Relaxed structures: Pmmn Cu3Sn(100) on Pnnm FeP2(010)

1 cell of Cu3Sn(100) on 2 of FeP2(010), with [001] along [100]; the film is strained by +3.4% and −0.7% in the plane and −1.0% along its normal. The learned potential PET-MAD placed the film on the substrate, for up to three pairs of terminations. DFT then relaxed up to 6 Å on each side of the interface, with the rest of the substrate held and the rest of the film rigid, and the same atoms of each slab alone.

The interface (18 Cu, 16 Fe, 32 P and 6 Sn atoms), relaxed in r2SCAN+rVV10:
72
Lattice="0 4.9182 0 -5.4215 0 0 0 0 48" pbc="T T F"
P -5.42 4.105 7.273
P -2.709 4.105 7.273
Fe -4.067 2.541 8.107
Fe -1.356 2.541 8.107
P -5.421 0.899 8.719
P -2.71 0.899 8.719
P -4.066 3.309 10.09
P -1.356 3.309 10.09
Fe -5.421 0.005 10.806
Fe -2.71 0.005 10.806
P -4.065 1.607 11.535
P -1.354 1.607 11.535
P -2.711 4.078 12.861
P 0 4.078 12.861
Fe -4.066 2.459 13.596
Fe -1.355 2.459 13.596
P -2.711 0.84 14.33
P 0 0.84 14.33
P -4.066 3.299 15.672
P -1.355 3.299 15.672
Fe -2.711 0 16.406
Fe 0 0 16.406
P -4.066 1.619 17.141
P -1.355 1.619 17.141
P -2.711 4.078 18.482
P 0 4.078 18.482
Fe -4.066 2.459 19.217
Fe -1.355 2.459 19.217
P -2.711 0.84 19.951
P 0 0.84 19.951
P -4.066 3.299 21.293
P -1.355 3.299 21.293
Fe -2.711 0 22.027
Fe 0 0 22.027
P -4.066 1.619 22.762
P -1.355 1.619 22.762
P -5.42 4.057 24.096
P -2.712 4.057 24.096
Fe -4.066 2.442 24.844
Fe -1.355 2.442 24.834
P -5.419 0.821 25.569
P -2.713 0.821 25.569
P -4.066 3.297 26.925
P -1.355 3.313 26.868
Fe -2.694 4.909 27.61
Fe -0.017 4.909 27.61
P -4.066 1.58 28.335
P -1.356 1.631 28.276
Cu -4.066 4.16 29.944
Sn -1.356 4.288 30.092
Cu -5.41 1.923 30.192
Cu -2.724 1.923 30.192
Cu -1.356 1.184 32.219
Cu -5.393 3.402 32.241
Cu -2.74 3.403 32.241
Sn -4.067 0.909 32.29
Cu -4.067 4.038 34.347
Cu -2.666 1.895 34.352
Cu -0.045 1.895 34.352
Sn -1.356 4.352 34.353
Sn -4.066 0.909 36.419
Cu -1.356 1.194 36.474
Cu -5.396 3.369 36.463
Cu -2.74 3.367 36.463
Cu -4.067 4.157 38.541
Cu -5.374 1.834 38.556
Cu -2.758 1.832 38.557
Sn -1.356 4.314 38.572
Cu -1.354 1.197 40.596
Cu -5.354 3.349 40.585
Cu -2.781 3.345 40.585
Sn -4.069 0.9 40.904

The strained slab of Pmmn Cu3Sn(100) alone (18 Cu and 6 Sn atoms), relaxed in r2SCAN+rVV10:
24
Lattice="0 4.9182 0 -5.4215 0 0 0 0 24" pbc="T T F"
Sn -1.358 4.079 6.5
Cu -2.666 1.641 6.807
Cu -0.05 1.642 6.806
Cu -4.069 3.792 6.793
Sn -4.069 0.648 8.826
Cu -1.358 0.835 8.844
Cu -2.66 3.153 8.84
Cu -0.057 3.153 8.84
Cu -2.679 1.635 10.928
Cu -0.037 1.634 10.929
Cu -4.069 3.781 10.926
Sn -1.358 4.1 10.998
Sn -4.068 0.646 13.014
Cu -1.358 0.931 13.069
Cu -5.398 3.106 13.058
Cu -2.742 3.104 13.058
Cu -4.069 3.893 15.136
Cu -5.376 1.571 15.151
Cu -2.76 1.569 15.152
Sn -1.358 4.051 15.167
Cu -1.356 0.933 17.191
Cu -5.356 3.085 17.18
Cu -2.783 3.082 17.18
Sn -4.071 0.637 17.499
